Relaxed crystal structures

ScIn7O12 (C2/c), relaxed in r2SCAN:
{"group": "C2/c", "cell": {"a": 14.306, "b": 10.125, "c": 10.124, "beta": 134.95}, "sites": [["In", "4a", 0, 0, 0], ["In", "4e", 0, 0.2173, 0.25], ["In", "4e", 0, 0.7138, 0.25], ["In", "8f", 0.2156, 0.2506, 0.7166], ["In", "8f", 0.2487, 0.4996, 0.5332], ["Sc", "4b", 0, 0.5, 0], ["O", "8f", 0.0912, 0.3695, 0.4542], ["O", "8f", 0.096, 0.1334, 0.7368], ["O", "8f", 0.1303, 0.3615, 0.0383], ["O", "8f", 0.1336, 0.1393, 0.2287], ["O", "8f", 0.1381, 0.4091, 0.7695], ["O", "8f", 0.1396, 0.0962, 0.5071]]}

ScIn7O12 (R3), relaxed in r2SCAN:
{"group": "R3", "cell": {"a": 5.484, "c": 29.089}, "sites": [["Sc", "3a", 0, 0, 0.0722], ["In", "3a", 0, 0, 0.1783], ["In", "3a", 0, 0, 0.3221], ["In", "3a", 0, 0, 0.4284], ["In", "3a", 0, 0, 0.5718], ["In", "3a", 0, 0, 0.6792], ["In", "3a", 0, 0, 0.8212], ["In", "3a", 0, 0, 0.9286], ["O", "9b", 0.7074, 0.0026, 0.124], ["O", "9b", 0.3072, 0.0104, 0.3752], ["O", "9b", 0.7042, 0.0011, 0.6252], ["O", "9b", 0.2968, 0.0006, 0.8747]]}

YIn7O12 (R3), relaxed in r2SCAN:
{"group": "R3", "cell": {"a": 5.54, "c": 29.301}, "sites": [["Y", "3a", 0, 0, 0.07], ["In", "3a", 0, 0, 0.1793], ["In", "3a", 0, 0, 0.3219], ["In", "3a", 0, 0, 0.4297], ["In", "3a", 0, 0, 0.5714], ["In", "3a", 0, 0, 0.6771], ["In", "3a", 0, 0, 0.8224], ["In", "3a", 0, 0, 0.9281], ["O", "9b", 0.7004, -0.0009, 0.1265], ["O", "9b", 0.2824, 0.9836, 0.375], ["O", "9b", 0.7009, -0.0016, 0.6249], ["O", "9b", 0.2969, -0.0006, 0.8756]]}

ScIn7O12 (R-3), relaxed in r2SCAN:
{"group": "R-3", "cell": {"a": 5.485, "c": 58.113}, "sites": [["In", "6c", 0, 0, 0.0348], ["In", "6c", 0, 0, 0.0887], ["In", "6c", 0, 0, 0.1608], ["In", "6c", 0, 0, 0.2145], ["In", "6c", 0, 0, 0.2864], ["Sc", "6c", 0, 0, 0.3387], ["In", "6c", 0, 0, 0.4102], ["In", "6c", 0, 0, 0.4639], ["O", "18f", 0.2962, 0.0003, 0.0618], ["O", "18f", 0.7032, 0, 0.1876], ["O", "18f", 0.2948, -0.0082, 0.3134], ["O", "18f", 0.7032, -0.0002, 0.4371]]}

YIn7O12 (R-3), relaxed in r2SCAN:
{"group": "R-3", "cell": {"a": 5.545, "c": 58.446}, "sites": [["In", "6c", 0, 0, 0.0372], ["In", "6c", 0, 0, 0.0901], ["In", "6c", 0, 0, 0.1607], ["In", "6c", 0, 0, 0.2139], ["In", "6c", 0, 0, 0.2853], ["Y", "6c", 0, 0, 0.3408], ["In", "6c", 0, 0, 0.4118], ["In", "6c", 0, 0, 0.4649], ["O", "18f", 0.2985, -0.0004, 0.0634], ["O", "18f", 0.7036, -0.0001, 0.1873], ["O", "18f", 0.3004, 0.0152, 0.3117], ["O", "18f", 0.7037, 0.001, 0.4382]]}

YScIn14O24 (R3), no spin, relaxed in r2SCAN:
{"group": "R3", "cell": {"a": 5.516, "c": 58.227}, "sites": [["In", "3a", 0, 0, 0.036], ["In", "3a", 0, 0, 0.0893], ["In", "3a", 0, 0, 0.1609], ["In", "3a", 0, 0, 0.2144], ["In", "3a", 0, 0, 0.2856], ["Y", "3a", 0, 0, 0.34], ["In", "3a", 0, 0, 0.4113], ["In", "3a", 0, 0, 0.4646], ["In", "3a", 0, 0, 0.9642], ["In", "3a", 0, 0, 0.9106], ["In", "3a", 0, 0, 0.8394], ["In", "3a", 0, 0, 0.7859], ["In", "3a", 0, 0, 0.7139], ["Sc", "3a", 0, 0, 0.6604], ["In", "3a", 0, 0, 0.5894], ["In", "3a", 0, 0, 0.5358], ["O", "9b", 0.2973, -0.0023, 0.0624], ["O", "9b", 0.7033, -0.0003, 0.1875], ["O", "9b", 0.2984, -0.0118, 0.3121], ["O", "9b", 0.7032, 0.0007, 0.4376], ["O", "9b", 0.7027, -0.0022, 0.9373], ["O", "9b", 0.2963, -0.0002, 0.8126], ["O", "9b", 0.7029, 0.981, 0.6868], ["O", "9b", 0.2963, 0, 0.5625]]}
